Relaxed structures from a DFT study of NiCl adsorbed on Ni(111)

They can include metastable forms and reference structures, such as a clean host or a free molecule. Learned potentials proposed many of the starting structures, and made any amorphous part.

A slab (ClNi65, net moment 40.4 μB), relaxed in rev-vdW-DF2 with the first 32 atoms held:
66
Lattice="9.8909 0 0 -4.9455 8.5658 0 0 0 22.5" pbc="T T F"
Ni 0 0 6
Ni 2.473 0 6
Ni 4.946 0 6
Ni 7.418 0 6
Ni -1.236 2.141 6
Ni 1.236 2.141 6
Ni 3.709 2.141 6
Ni 6.182 2.141 6
Ni -2.473 4.283 6
Ni 0 4.283 6
Ni 2.473 4.283 6
Ni 4.946 4.283 6
Ni -3.709 6.424 6
Ni -1.236 6.424 6
Ni 1.236 6.424 6
Ni 3.709 6.424 6
Ni 0 1.428 8.019
Ni 2.473 1.428 8.019
Ni 4.946 1.428 8.019
Ni 7.418 1.428 8.019
Ni -1.236 3.569 8.019
Ni 1.236 3.569 8.019
Ni 3.709 3.569 8.019
Ni 6.182 3.569 8.019
Ni -2.473 5.71 8.019
Ni 0 5.71 8.019
Ni 2.473 5.71 8.019
Ni 4.946 5.71 8.019
Ni -3.709 7.852 8.019
Ni -1.236 7.852 8.019
Ni 1.236 7.852 8.019
Ni 3.709 7.852 8.019
Ni 1.235 0.717 10.014
Ni 3.713 0.723 10.034
Ni 6.19 0.716 10.015
Ni 8.658 0.715 10.027
Ni 0.008 2.858 10.031
Ni 7.417 2.858 10.031
Ni -1.232 4.996 10.033
Ni 1.244 4.991 10.035
Ni 3.713 4.992 10.032
Ni 6.182 4.991 10.035
Ni -2.465 7.128 10.029
Ni 0 7.127 10.028
Ni 2.474 7.134 10.035
Ni 4.953 7.133 10.035
Ni 2.492 2.843 10.065
Ni 4.934 2.843 10.063
Ni 7.438 -0.001 12.022
Ni 9.877 0 12.021
Ni -1.234 2.148 12.027
Ni 1.215 2.144 12.022
Ni 6.209 2.143 12.023
Ni -2.463 4.293 12.032
Ni -0.004 4.293 12.033
Ni 2.473 4.29 12.031
Ni 4.951 4.288 12.03
Ni 1.244 6.415 12.046
Ni 3.713 6.421 12.032
Ni 6.184 6.416 12.048
Ni 0.067 8.549 11.98
Ni -2.533 8.552 11.977
Ni -1.233 6.436 12.093
Ni 3.712 2.132 12.2
Ni -1.233 8.213 13.807
Cl 3.713 1.716 14.459

A slab (ClNi65, net moment 40.6 μB), relaxed in rev-vdW-DF2 with the first 32 atoms held:
66
Lattice="9.8909 0 0 -4.9455 8.5658 0 0 0 22.5" pbc="T T F"
Ni 0 0 6
Ni 2.473 0 6
Ni 4.946 0 6
Ni 7.418 0 6
Ni -1.236 2.141 6
Ni 1.236 2.141 6
Ni 3.709 2.141 6
Ni 6.182 2.141 6
Ni -2.473 4.283 6
Ni 0 4.283 6
Ni 2.473 4.283 6
Ni 4.946 4.283 6
Ni -3.709 6.424 6
Ni -1.236 6.424 6
Ni 1.236 6.424 6
Ni 3.709 6.424 6
Ni 0 1.428 8.019
Ni 2.473 1.428 8.019
Ni 4.946 1.428 8.019
Ni 7.418 1.428 8.019
Ni -1.236 3.569 8.019
Ni 1.236 3.569 8.019
Ni 3.709 3.569 8.019
Ni 6.182 3.569 8.019
Ni -2.473 5.71 8.019
Ni 0 5.71 8.019
Ni 2.473 5.71 8.019
Ni 4.946 5.71 8.019
Ni -3.709 7.852 8.019
Ni -1.236 7.852 8.019
Ni 1.236 7.852 8.019
Ni 3.709 7.852 8.019
Ni 1.236 0.71 10.03
Ni 3.715 0.71 10.025
Ni 6.189 0.71 10.034
Ni 8.655 0.715 10.034
Ni 4.948 2.846 10.016
Ni 0.001 2.855 10.033
Ni 2.476 2.857 10.03
Ni 7.418 2.86 10.042
Ni -1.241 4.994 10.042
Ni 1.235 4.996 10.033
Ni 3.707 5.009 10.046
Ni 6.188 4.993 10.016
Ni -2.464 7.141 10.017
Ni 0.006 7.134 10.034
Ni 4.933 7.133 10.046
Ni 2.491 7.127 10.068
Ni 0 0.024 12.024
Ni 2.483 0.011 12.021
Ni 7.414 0.01 12.032
Ni 1.232 2.144 12.03
Ni 3.704 2.127 12.021
Ni 6.183 2.135 12.039
Ni -1.243 2.154 12.035
Ni 4.923 4.22 11.974
Ni -0.014 4.282 12.035
Ni 2.451 4.27 12.024
Ni -1.23 6.427 12.039
Ni 1.226 6.423 12.032
Ni -3.666 6.475 11.975
Ni 0.002 8.565 12.031
Ni 7.41 4.287 12.098
Ni 3.711 6.423 12.197
Ni 5.845 5.19 13.799
Cl 4.055 6.216 14.464
